Relaxed structures from a DFT study of interstitial La at the Frank partial of interstitial type in Si (Fd-3m)

They can include metastable forms and reference structures, such as a clean host or a free molecule. Learned potentials proposed many of the starting structures, and made any amorphous part.

The defect in the dipole's cell (LaSi624, net moment 1 μB), relaxed in r2SCAN:
625
Lattice="20.0514 -20.3168 -0.0005 20.2121 20.3168 -0.0013 0 0 15.3992" pbc="T T T"
Si 25.351 -12.398 0.008
Si 25.372 -10.057 0.037
Si 18.647 -9.758 0.015
Si 14.12 -9.15 0.006
Si 20.899 -9.01 0.027
Si 14.143 -6.76 0.039
Si 23.325 5.929 0.04
Si 25.555 6.813 0.033
Si 18.804 9.021 0.025
Si 25.588 9.204 0.005
Si 21.049 9.779 0.007
Si 14.333 10.034 0.04
Si 14.357 12.374 0.012
Si 27.657 -9.536 0.074
Si 27.67 -7.155 0.077
Si 20.932 -6.657 0.055
Si 29.965 -6.695 0.105
Si 23.216 -5.97 0.063
Si 16.377 -5.894 0.056
Si 23.262 -3.591 0.084
Si 16.387 -3.516 0.101
Si 25.56 -2.882 0.082
Si 11.805 -2.806 0.113
Si 18.664 -2.738 0.101
Si 21.025 2.755 0.092
Si 14.162 2.887 0.146
Si 23.297 3.549 0.068
Si 16.446 3.601 0.115
Si 16.495 5.975 0.078
Si 9.775 6.552 0.111
Si 18.772 6.671 0.057
Si 12.046 7.111 0.087
Si 12.054 9.48 0.062
Si 29.995 -4.342 0.183
Si 18.7 -0.367 0.168
Si 20.969 0.384 0.152
Si 9.751 4.158 0.162
Si 14.172 0.47 0.262
Si 11.912 -0.294 0.418
Si 8.297 -1.333 1.477
Si 6.01 -1.132 1.607
La 28.152 0.124 1.731
Si 5.942 1.129 1.664
Si 31.256 1.257 1.738
Si 19.724 -19.145 1.783
Si 6.393 -4.759 1.844
Si 8.511 -3.627 1.84
Si 35.896 -1.962 1.803
Si 33.789 -1.15 1.767
Si 33.589 1.108 1.77
Si 3.831 1.957 1.756
Si 37.783 1.978 1.784
Si 22.133 16.018 1.842
Si 22.085 18.358 1.75
Si 19.936 19.162 1.781
Si 24.107 -16.061 1.875
Si 17.542 -15.995 1.863
Si 19.74 -15.202 1.871
Si 26.435 -13.257 1.933
Si 13.062 -13.209 1.884
Si 19.747 -12.869 1.904
Si 15.25 -12.231 1.901
Si 21.984 -12.141 1.916
Si 15.271 -9.87 1.928
Si 22.016 -9.803 1.948
Si 10.814 -9.561 1.895
Si 17.503 -9.015 1.943
Si 10.869 -7.186 1.888
Si 33.357 -4.776 1.923
Si 35.642 -4.264 1.889
Si 31.138 3.619 1.861
Si 6.351 4.737 1.895
Si 33.268 4.771 1.863
Si 26.747 6.024 1.93
Si 28.848 7.219 1.89
Si 22.201 9.041 1.932
Si 28.899 9.597 1.891
Si 17.689 9.816 1.947
Si 24.427 9.906 1.919
Si 17.715 12.15 1.917
Si 24.439 12.262 1.887
Si 19.945 12.889 1.896
Si 13.279 13.216 1.941
Si 26.625 13.233 1.867
Si 19.941 15.22 1.864
Si 28.744 -10.458 2.003
Si 24.295 -9.177 1.963
Si 31.047 -7.614 2.001
Si 24.334 -6.808 1.986
Si 17.529 -6.652 1.976
Si 26.621 -6.188 2.001
Si 12.986 -6.02 1.967
Si 19.795 -5.878 1.985
Si 26.675 -3.764 2.025
Si 12.974 -3.588 2.027
Si 19.829 -3.513 2.015
Si 22.126 -2.791 2.016
Si 15.234 -2.734 2.033
Si 22.191 -0.418 2.038
Si 24.496 0.375 2.021
Si 17.593 2.797 2.04
Si 24.483 2.764 1.981
Si 19.879 3.534 2.015
Si 26.755 3.552 1.951
Si 19.916 5.897 1.982
Si 13.109 6.192 2.024
Si 22.177 6.679 1.962
Si 15.388 6.817 2
Si 8.689 7.484 2.021
Si 15.417 9.178 1.97
Si 10.978 10.357 1.997
Si 28.986 -3.187 2.069
Si 17.566 0.422 2.097
Si 10.785 3.154 2.122
Si 13.066 3.79 2.061
Si 15.302 -0.342 2.159
Si 10.868 0.719 2.417
Si 8.819 -0.061 3.339
Si 5.032 -1.92 3.554
Si 7.14 1.598 3.584
Si 20.739 -18.341 3.711
Si 32.654 -1.661 3.702
Si 2.877 -1.152 3.666
Si 36.86 -1.146 3.733
Si 30.965 -0.032 3.711
Si 2.828 1.159 3.682
Si 36.789 1.167 3.707
Si 34.628 1.934 3.666
Si 18.944 18.356 3.72
Si 20.817 -15.999 3.791
Si 23.035 -15.262 3.803
Si 16.445 -15.227 3.792
Si 16.42 -12.903 3.822
Si 23.072 -12.949 3.838
Si 18.637 -12.096 3.832
Si 11.962 -10.218 3.822
Si 9.718 -6.531 3.801
Si 5.187 -4.209 3.758
Si 9.735 -4.144 3.787
Si 32.25 -3.942 3.839
Si 7.435 3.882 3.816
Si 29.973 4.191 3.822
Si 34.483 4.231 3.784
Si 29.994 6.577 3.817
Si 32.122 7.736 3.814
Si 25.598 9.178 3.829
Si 27.752 10.256 3.813
Si 21.058 12.119 3.821
Si 27.799 12.621 3.793
Si 16.628 12.948 3.843
Si 23.267 12.936 3.802
Si 16.657 15.262 3.817
Si 23.23 15.255 3.77
Si 18.867 16.013 3.79
Si 25.351 -12.396 3.858
Si 25.375 -10.053 3.886
Si 18.652 -9.754 3.864
Si 27.659 -9.531 3.92
Si 14.12 -9.153 3.855
Si 20.904 -9.004 3.876
Si 27.681 -7.151 3.923
Si 14.144 -6.762 3.887
Si 20.94 -6.652 3.906
Si 29.975 -6.694 3.915
Si 23.225 -5.963 3.916
Si 16.38 -5.893 3.904
Si 23.268 -3.584 3.942
Si 16.395 -3.515 3.947
Si 18.676 -2.736 3.945
Si 29.149 -1.482 3.938
Si 21.047 2.751 3.93
Si 23.325 3.536 3.914
Si 23.338 5.916 3.879
Si 16.494 5.975 3.926
Si 18.771 6.672 3.901
Si 25.578 6.774 3.856
Si 18.803 9.022 3.873
Si 12.051 9.487 3.936
Si 21.048 9.779 3.851
Si 14.331 10.036 3.896
Si 14.355 12.376 3.872
Si 29.948 -4.342 3.99
Si 25.562 -2.881 3.961
Si 11.803 -2.807 3.961
Si 18.739 -0.366 3.991
Si 21.032 0.379 3.968
Si 14.16 2.887 3.993
Si 27.927 2.853 3.979
Si 16.445 3.601 3.959
Si 9.749 4.16 4.013
Si 9.774 6.555 3.963
Si 12.044 7.116 3.951
Si 25.563 -0.455 4.064
Si 14.166 0.47 4.106
Si 11.907 -0.295 4.264
Si 27.78 0.36 4.678
Si 8.295 -1.332 5.325
Si 6.008 -1.132 5.456
Si 5.938 1.129 5.515
Si 19.73 -19.142 5.638
Si 33.789 -1.132 5.639
Si 33.724 1.132 5.605
Si 31.449 1.353 5.569
Si 3.826 1.959 5.608
Si 37.792 1.982 5.642
Si 22.091 18.358 5.605
Si 19.944 19.164 5.641
Si 24.107 -16.059 5.725
Si 17.544 -15.991 5.713
Si 19.742 -15.199 5.72
Si 13.074 -13.199 5.739
Si 10.814 -9.561 5.744
Si 10.867 -7.185 5.736
Si 6.393 -4.76 5.69
Si 35.634 -4.263 5.741
Si 8.51 -3.627 5.688
Si 35.889 -1.964 5.668
Si 31.179 3.662 5.737
Si 6.353 4.741 5.745
Si 33.297 4.79 5.725
Si 28.84 7.228 5.746
Si 28.896 9.604 5.74
Si 24.428 9.902 5.744
Si 24.44 12.259 5.721
Si 19.948 12.887 5.745
Si 26.624 13.232 5.711
Si 19.945 15.218 5.714
Si 22.135 16.018 5.691
Si 26.437 -13.251 5.783
Si 19.75 -12.866 5.753
Si 15.259 -12.225 5.752
Si 21.987 -12.137 5.766
Si 15.274 -9.866 5.778
Si 22.02 -9.799 5.798
Si 24.299 -9.17 5.813
Si 17.505 -9.013 5.792
Si 24.342 -6.801 5.837
Si 17.529 -6.652 5.824
Si 26.631 -6.178 5.848
Si 12.986 -6.022 5.814
Si 19.794 -5.878 5.833
Si 33.34 -4.76 5.769
Si 19.879 3.532 5.849
Si 19.916 5.896 5.822
Si 26.718 6.073 5.805
Si 22.176 6.679 5.797
Si 15.388 6.817 5.849
Si 22.201 9.041 5.772
Si 15.418 9.178 5.822
Si 17.69 9.815 5.797
Si 17.717 12.15 5.769
Si 13.269 13.233 5.797
Si 28.744 -10.444 5.854
Si 31.022 -7.535 5.871
Si 26.668 -3.758 5.881
Si 12.974 -3.589 5.873
Si 19.827 -3.514 5.866
Si 28.943 -3.087 5.86
Si 22.118 -2.782 5.872
Si 15.235 -2.735 5.878
Si 22.137 -0.406 5.917
Si 17.572 0.421 5.918
Si 17.593 2.796 5.879
Si 24.462 2.77 5.856
Si 26.711 3.639 5.871
Si 13.066 3.788 5.911
Si 13.11 6.189 5.877
Si 8.691 7.493 5.872
Si 10.967 10.412 5.862
Si 15.306 -0.342 5.992
Si 24.402 0.381 5.955
Si 10.784 3.153 5.971
Si 10.866 0.719 6.265
Si 28.749 -0.726 6.699
Si 8.817 -0.06 7.188
Si 5.036 -1.921 7.406
Si 30.857 0.069 7.402
Si 7.138 1.599 7.434
Si 32.545 -1.598 7.531
Si 2.882 -1.153 7.521
Si 2.826 1.159 7.537
Si 34.667 1.94 7.539
Si 20.737 -18.339 7.57
Si 20.82 -15.996 7.641
Si 16.456 -15.222 7.647
Si 5.189 -4.21 7.608
Si 9.733 -4.142 7.635
Si 36.862 -1.145 7.59
Si 36.817 1.169 7.577
Si 34.5 4.236 7.645
Si 27.795 12.628 7.642
Si 23.271 12.931 7.646
Si 23.233 15.251 7.616
Si 18.87 16.01 7.638
Si 18.944 18.353 7.576
Si 23.038 -15.259 7.653
Si 16.426 -12.899 7.674
Si 23.075 -12.945 7.688
Si 25.356 -12.387 7.708
Si 18.641 -12.093 7.683
Si 11.958 -10.218 7.673
Si 25.38 -10.043 7.736
Si 18.653 -9.752 7.714
Si 14.118 -9.155 7.705
Si 20.904 -9.002 7.725
Si 14.14 -6.764 7.737
Si 9.717 -6.53 7.65
Si 32.247 -3.889 7.687
Si 7.436 3.882 7.666
Si 29.954 4.199 7.675
Si 23.316 5.938 7.729
Si 29.986 6.583 7.67
Si 18.773 6.669 7.747
Si 25.538 6.843 7.701
Si 32.119 7.737 7.665
Si 18.805 9.019 7.72
Si 25.576 9.222 7.677
Si 21.051 9.777 7.696
Si 14.33 10.039 7.746
Si 27.747 10.266 7.662
Si 21.061 12.117 7.669
Si 14.352 12.381 7.719
Si 16.628 12.949 7.694
Si 16.658 15.262 7.663
Si 27.665 -9.513 7.773
Si 27.676 -7.126 7.778
Si 20.939 -6.65 7.754
Si 29.939 -6.545 7.789
Si 23.222 -5.957 7.763
Si 16.375 -5.897 7.752
Si 29.921 -4.122 7.822
Si 23.269 -3.577 7.794
Si 16.387 -3.518 7.795
Si 11.804 -2.808 7.809
Si 25.559 -2.847 7.814
Si 18.663 -2.738 7.793
Si 18.686 -0.367 7.838
Si 20.946 0.386 7.811
Si 21.015 2.758 7.779
Si 14.161 2.884 7.84
Si 27.859 2.921 7.846
Si 16.446 3.599 7.804
Si 23.282 3.56 7.761
Si 16.496 5.973 7.772
Si 9.774 6.556 7.811
Si 12.043 7.122 7.798
Si 12.048 9.497 7.78
Si 25.506 -0.419 7.939
Si 14.171 0.467 7.947
Si 9.75 4.161 7.862
Si 11.91 -0.296 8.108
Si 27.702 0.471 8.374
Si 8.3 -1.331 9.176
Si 6.013 -1.132 9.307
Si 5.939 1.128 9.367
Si 33.656 1.14 9.427
Si 31.367 1.339 9.368
Si 19.732 -19.144 9.502
Si 6.394 -4.757 9.542
Si 8.512 -3.626 9.539
Si 35.841 -1.952 9.503
Si 33.728 -1.122 9.463
Si 3.827 1.959 9.462
Si 37.794 1.981 9.515
Si 22.139 16.01 9.542
Si 22.094 18.352 9.457
Si 19.949 19.161 9.493
Si 24.108 -16.059 9.575
Si 17.551 -15.992 9.567
Si 19.747 -15.2 9.572
Si 26.438 -13.251 9.632
Si 13.072 -13.201 9.588
Si 19.749 -12.868 9.604
Si 15.257 -12.226 9.602
Si 21.986 -12.14 9.616
Si 15.271 -9.868 9.628
Si 22.014 -9.804 9.648
Si 10.813 -9.557 9.596
Si 17.502 -9.016 9.641
Si 10.864 -7.182 9.587
Si 33.344 -4.75 9.601
Si 35.635 -4.256 9.583
Si 31.17 3.656 9.577
Si 6.353 4.741 9.594
Si 33.292 4.787 9.575
Si 26.676 6.156 9.64
Si 28.832 7.246 9.596
Si 22.196 9.05 9.626
Si 28.892 9.617 9.592
Si 17.694 9.812 9.646
Si 24.418 9.923 9.602
Si 17.72 12.147 9.617
Si 24.436 12.273 9.577
Si 19.951 12.884 9.595
Si 13.264 13.242 9.639
Si 26.625 13.235 9.564
Si 19.947 15.215 9.564
Si 28.744 -10.445 9.7
Si 24.291 -9.176 9.663
Si 31.014 -7.515 9.692
Si 24.321 -6.81 9.687
Si 17.523 -6.655 9.674
Si 26.602 -6.187 9.703
Si 12.984 -6.023 9.665
Si 19.786 -5.882 9.682
Si 26.629 -3.772 9.737
Si 12.971 -3.59 9.724
Si 19.813 -3.52 9.715
Si 22.098 -2.784 9.717
Si 15.23 -2.738 9.728
Si 22.036 -0.407 9.745
Si 24.254 0.393 9.742
Si 17.581 2.797 9.732
Si 24.415 2.793 9.693
Si 19.862 3.538 9.703
Si 26.632 3.764 9.667
Si 19.908 5.901 9.675
Si 13.112 6.189 9.722
Si 22.164 6.69 9.652
Si 15.391 6.815 9.697
Si 8.692 7.493 9.72
Si 15.42 9.176 9.668
Si 10.963 10.425 9.698
Si 28.888 -3.082 9.836
Si 15.29 -0.345 9.846
Si 17.546 0.422 9.774
Si 10.787 3.153 9.82
Si 13.069 3.787 9.758
Si 10.874 0.718 10.115
Si 28.722 -0.634 10.389
Si 8.824 -0.061 11.038
Si 30.808 0.059 11.237
Si 5.04 -1.923 11.256
Si 7.145 1.598 11.281
Si 20.739 -18.341 11.429
Si 32.508 -1.603 11.37
Si 2.886 -1.154 11.369
Si 36.839 -1.147 11.422
Si 2.828 1.158 11.391
Si 36.76 1.167 11.426
Si 34.591 1.925 11.387
Si 18.927 18.354 11.416
Si 20.82 -15.998 11.494
Si 23.038 -15.261 11.504
Si 16.453 -15.229 11.495
Si 16.421 -12.905 11.523
Si 23.072 -12.948 11.539
Si 18.636 -12.098 11.532
Si 11.957 -10.216 11.524
Si 7.584 -7.685 11.497
Si 9.718 -6.527 11.503
Si 5.19 -4.212 11.46
Si 9.735 -4.14 11.487
Si 32.275 -3.902 11.531
Si 7.437 3.883 11.514
Si 29.941 4.202 11.503
Si 34.496 4.227 11.489
Si 29.984 6.586 11.515
Si 32.116 7.739 11.51
Si 25.569 9.243 11.536
Si 27.746 10.273 11.517
Si 21.062 12.117 11.523
Si 16.628 12.95 11.538
Si 23.273 12.929 11.507
Si 23.233 15.249 11.473
Si 16.656 15.264 11.507
Si 18.868 16.011 11.485
Si 25.353 -12.394 11.557
Si 25.374 -10.051 11.585
Si 18.648 -9.757 11.564
Si 27.66 -9.528 11.621
Si 14.117 -9.155 11.556
Si 20.898 -9.009 11.575
Si 27.663 -7.147 11.622
Si 14.139 -6.764 11.588
Si 20.926 -6.658 11.605
Si 29.934 -6.599 11.631
Si 23.206 -5.968 11.615
Si 16.373 -5.898 11.603
Si 23.24 -3.589 11.646
Si 16.383 -3.52 11.647
Si 18.657 -2.74 11.645
Si 21 2.761 11.633
Si 27.778 3.022 11.573
Si 23.262 3.57 11.608
Si 23.307 5.949 11.583
Si 16.496 5.973 11.626
Si 18.773 6.669 11.604
Si 25.522 6.873 11.558
Si 12.045 7.122 11.64
Si 18.806 9.019 11.574
Si 12.049 9.498 11.615
Si 21.051 9.778 11.554
Si 14.332 10.038 11.59
Si 14.352 12.38 11.559
Si 29.968 -4.209 11.66
Si 25.522 -2.862 11.655
Si 11.805 -2.807 11.661
Si 18.662 -0.367 11.694
Si 25.322 -0.43 11.667
Si 20.909 0.389 11.664
Si 14.162 2.883 11.692
Si 16.446 3.599 11.661
Si 9.752 4.16 11.711
Si 9.776 6.556 11.66
Si 14.173 0.467 11.807
Si 27.414 0.62 11.936
Si 11.912 -0.295 11.965
Si 8.301 -1.332 13.027
Si 6.015 -1.132 13.158
Si 5.947 1.128 13.214
Si 31.255 1.283 13.245
Si 19.708 -19.145 13.348
Si 35.834 -1.952 13.342
Si 33.714 -1.135 13.297
Si 33.571 1.126 13.288
Si 3.837 1.958 13.309
Si 22.089 18.355 13.301
Si 19.942 19.162 13.331
Si 24.109 -16.059 13.425
Si 17.542 -15.997 13.417
Si 19.74 -15.204 13.423
Si 13.066 -13.209 13.432
Si 15.251 -12.232 13.449
Si 10.814 -9.552 13.447
Si 10.868 -7.179 13.438
Si 6.394 -4.759 13.395
Si 35.639 -4.258 13.431
Si 8.512 -3.627 13.391
Si 37.761 1.975 13.358
Si 31.161 3.626 13.404
Si 6.354 4.739 13.444
Si 33.282 4.775 13.41
Si 28.837 7.248 13.444
Si 28.897 9.617 13.442
Si 24.439 12.264 13.441
Si 19.949 12.886 13.445
Si 26.626 13.233 13.42
Si 19.944 15.217 13.413
Si 22.135 16.014 13.392
Si 26.438 -13.253 13.481
Si 19.743 -12.873 13.454
Si 21.98 -12.146 13.466
Si 15.269 -9.872 13.478
Si 22.009 -9.81 13.497
Si 24.287 -9.188 13.512
Si 17.499 -9.02 13.492
Si 31.025 -7.546 13.538
Si 24.315 -6.824 13.535
Si 17.52 -6.658 13.525
Si 26.598 -6.215 13.548
Si 12.986 -6.019 13.517
Si 19.782 -5.887 13.534
Si 33.354 -4.767 13.455
Si 24.413 2.787 13.527
Si 26.626 3.777 13.483
Si 19.912 5.899 13.533
Si 26.682 6.164 13.477
Si 22.169 6.687 13.515
Si 15.39 6.815 13.548
Si 22.198 9.047 13.485
Si 15.42 9.177 13.516
Si 17.692 9.814 13.496
Si 24.424 9.911 13.474
Si 10.968 10.402 13.54
Si 17.718 12.149 13.464
Si 13.271 13.227 13.485
Si 28.743 -10.45 13.551
Si 26.646 -3.804 13.565
Si 12.974 -3.587 13.577
Si 19.805 -3.525 13.567
Si 22.087 -2.792 13.571
Si 15.233 -2.734 13.583
Si 22.003 -0.417 13.593
Si 17.561 0.423 13.646
Si 24.205 0.387 13.559
Si 17.587 2.798 13.59
Si 19.869 3.536 13.566
Si 13.068 3.785 13.608
Si 13.112 6.186 13.567
Si 8.692 7.489 13.57
Si 28.976 -3.356 13.681
Si 15.3 -0.342 13.708
Si 10.786 3.152 13.67
Si 10.874 0.718 13.967
Si 27.522 0.545 14.318
Si 28.952 -1.306 14.843
Si 8.824 -0.062 14.89
Si 5.035 -1.921 15.104
Si 7.147 1.597 15.133
Si 2.88 -1.154 15.215
Si 30.884 -0.043 15.154
Si 2.831 1.158 15.231
Si 34.549 1.916 15.235
Si 20.742 -18.342 15.263
Si 20.818 -16 15.342
Si 16.439 -15.234 15.344
Si 7.588 -7.692 15.35
Si 5.188 -4.21 15.31
Si 9.737 -4.142 15.338
Si 32.598 -1.653 15.256
Si 36.843 -1.148 15.26
Si 36.732 1.165 15.275
Si 27.893 2.928 15.281
Si 29.968 4.213 15.325
Si 34.476 4.22 15.336
Si 23.23 15.253 15.323
Si 18.866 16.013 15.335
Si 18.931 18.357 15.257
Si 23.036 -15.263 15.353
Si 23.071 -12.95 15.388
Si 16.414 -12.909 15.372
Si 18.631 -12.101 15.382
Si 11.965 -10.211 15.372
Si 9.719 -6.529 15.354
Si 32.283 -3.943 15.391
Si 25.48 -0.45 15.356
Si 7.436 3.882 15.365
Si 30.004 6.59 15.356
Si 32.124 7.747 15.357
Si 27.75 10.263 15.37
Si 21.059 12.119 15.374
Si 16.629 12.949 15.387
Si 23.269 12.933 15.36
Si 16.656 15.264 15.359
